Relaxed structures from a DFT study of Sn on Al's site at the intrinsic stacking fault on (111) in AlSb (F-43m)

They can include metastable forms, forms that only their symmetry keeps from distorting, and reference structures, such as a clean host or a free molecule. Many lattices were held, and may come from another functional. Learned potentials proposed many of the starting structures, and made any amorphous part.

A periodic cell with the fault and a point defect at one site (95 Al, 96 Sb and 1 Sn atoms, charge +1), relaxed in r2SCAN:
192
Lattice="13.1117 -7.5701 0 0 15.1401 0 0 0 28.5801" pbc="T T T"
Al 10.924 -3.732 0.004
Al 4.418 -0.024 0.005
Al 2.187 3.836 0.005
Al 10.884 3.759 0.005
Al 8.695 7.547 0.004
Al 2.23 11.327 0.005
Sb 6.555 -3.784 2.666
Sb 10.918 -3.779 2.671
Sb 4.381 0.006 2.672
Sb 8.741 0.001 2.665
Sb 2.194 3.791 2.672
Sb 6.557 3.787 2.667
Sb 10.926 3.775 2.672
Sb -0.001 7.569 2.667
Sb 4.37 7.571 2.665
Sb 8.733 7.576 2.671
Sb 2.186 11.344 2.672
Sb 0.002 0 2.807
Al 8.735 -5.042 3.569
Al 2.232 -1.288 3.584
Al 6.564 -1.264 3.568
Al 10.925 -1.253 3.567
Al 4.378 2.528 3.57
Al 8.735 2.52 3.568
Al 0 2.575 3.583
Al 2.186 6.317 3.568
Al 6.548 6.307 3.567
Al 10.883 6.284 3.582
Al 0.001 10.086 3.57
Al 4.378 10.089 3.568
Sb 8.739 -5.044 6.238
Sb 6.557 -1.26 6.238
Sb 10.926 -1.261 6.238
Sb 4.373 2.526 6.239
Sb 8.742 2.524 6.238
Sb 2.186 6.308 6.238
Sb 6.556 6.31 6.237
Sb 10.924 6.307 6.249
Sb 0 10.091 6.239
Sb 4.37 10.093 6.238
Sb 2.189 -1.263 6.251
Sb 0.001 2.528 6.25
Al 10.922 -6.305 7.13
Al 4.378 -2.527 7.136
Al 8.741 -2.521 7.13
Al 2.191 1.265 7.131
Al 6.558 1.262 7.13
Al 10.926 1.261 7.13
Al 4.372 5.049 7.13
Al 8.735 5.044 7.135
Al 0 5.055 7.136
Al 2.187 8.831 7.13
Al 6.555 8.832 7.13
Al 0.001 12.611 7.131
Sb 10.926 -6.308 9.8
Sb 4.371 -2.523 9.804
Sb 8.741 -2.522 9.8
Sb 2.186 1.262 9.801
Sb 6.556 1.263 9.8
Sb 10.927 1.262 9.8
Sb 0 5.048 9.804
Sb 4.371 5.047 9.8
Sb 8.741 5.047 9.804
Sb 2.185 8.832 9.8
Sb 6.555 8.833 9.8
Sb 0 12.617 9.801
Al 6.557 -3.785 10.698
Al 10.925 -3.784 10.696
Al 0 0.001 10.695
Al 4.372 0.001 10.696
Al 8.741 0.001 10.695
Al 2.187 3.787 10.696
Al 6.555 3.786 10.698
Al 10.926 3.784 10.696
Al 0 7.572 10.698
Al 4.371 7.571 10.695
Al 8.74 7.572 10.696
Al 2.186 11.354 10.696
Sb 6.556 -3.785 13.381
Sb 10.926 -3.785 13.38
Sb 0 0 13.379
Sb 4.37 0.001 13.38
Sb 8.741 0.001 13.379
Sb 2.185 3.785 13.38
Sb 6.555 3.786 13.381
Sb 10.926 3.785 13.38
Sb -0.001 7.571 13.381
Sb 4.37 7.57 13.379
Sb 8.741 7.571 13.38
Sb 2.185 11.355 13.38
Al 10.926 -6.308 14.276
Al 4.37 -2.523 14.275
Al 8.741 -2.522 14.276
Al 2.185 1.262 14.277
Al 6.556 1.262 14.277
Al 10.926 1.262 14.277
Al -0.001 5.047 14.276
Al 4.37 5.047 14.277
Al 8.741 5.048 14.275
Al 2.185 8.832 14.277
Al 6.555 8.832 14.276
Al -0.001 12.617 14.276
Sb 10.926 -6.308 16.962
Sb 4.371 -2.523 16.961
Sb 8.741 -2.522 16.962
Sb 2.185 1.262 16.963
Sb 6.556 1.262 16.962
Sb 10.926 1.262 16.962
Sb 0 5.048 16.961
Sb 4.37 5.048 16.963
Sb 8.74 5.047 16.961
Sb 2.186 8.832 16.963
Sb 6.555 8.832 16.962
Sb 0 12.617 16.963
Al 6.556 -3.784 17.849
Al 10.926 -3.784 17.85
Al 0 0.001 17.85
Al 4.371 0 17.85
Al 2.185 3.786 17.85
Al 6.556 3.786 17.85
Al 10.926 3.786 17.85
Al 0 7.571 17.849
Al 8.741 7.57 17.85
Al 2.186 11.356 17.85
Al 8.741 0.001 17.851
Al 4.371 7.571 17.851
Sb 6.554 -3.784 20.525
Sb 10.925 -3.783 20.527
Sb 0 0 20.527
Sb 4.372 0 20.527
Sb 8.741 0.001 20.528
Sb 2.186 3.787 20.527
Sb 6.557 3.786 20.526
Sb 10.925 3.784 20.527
Sb -0.001 7.568 20.526
Sb 4.37 7.57 20.528
Sb 8.739 7.57 20.527
Sb 2.186 11.353 20.527
Al 8.739 -5.045 21.407
Al 2.187 -1.262 21.404
Al 6.557 -1.262 21.413
Al 10.926 -1.26 21.413
Al 0 2.525 21.405
Al 4.372 2.525 21.406
Al 8.74 2.523 21.413
Al 2.185 6.31 21.413
Al 6.555 6.309 21.413
Al 10.925 6.308 21.405
Al 0 10.091 21.406
Al 4.371 10.093 21.413
Sb 8.731 -5.041 24.088
Sb 2.195 -1.267 24.087
Sb 6.557 -1.261 24.093
Sb 10.925 -1.26 24.093
Sb -0.001 2.534 24.088
Sb 4.381 2.531 24.088
Sb 8.74 2.523 24.093
Sb 2.185 6.31 24.093
Sb 6.554 6.309 24.093
Sb 10.918 6.304 24.088
Sb -0.001 10.081 24.087
Sb 4.372 10.092 24.093
Al 10.924 -6.307 24.936
Al 2.188 1.263 24.933
Al 0.001 12.613 24.933
Al 4.38 -2.528 24.982
Al 8.743 -2.52 24.985
Al 6.558 1.259 24.985
Al 10.921 1.262 24.985
Al 8.733 5.043 24.982
Al -0.001 5.057 24.983
Al 4.368 5.052 24.985
Al 2.189 8.832 24.985
Al 6.554 8.829 24.985
Sb 10.811 -6.242 27.623
Sb 2.303 1.329 27.621
Sb 0.001 12.482 27.621
Sb 4.38 -2.528 27.661
Sb 8.731 -2.515 27.664
Sb 6.566 1.268 27.663
Sb 10.924 1.251 27.664
Sb 8.733 5.042 27.661
Sb 0 5.058 27.662
Sb 4.379 5.053 27.664
Sb 2.185 8.82 27.664
Sb 6.544 8.836 27.664
Al 6.561 -3.787 28.575
Sn 0.001 0 28.567
Al 8.74 0.001 28.572
Al 6.552 3.784 28.575
Al -0.001 7.576 28.575
Al 4.369 7.57 28.572
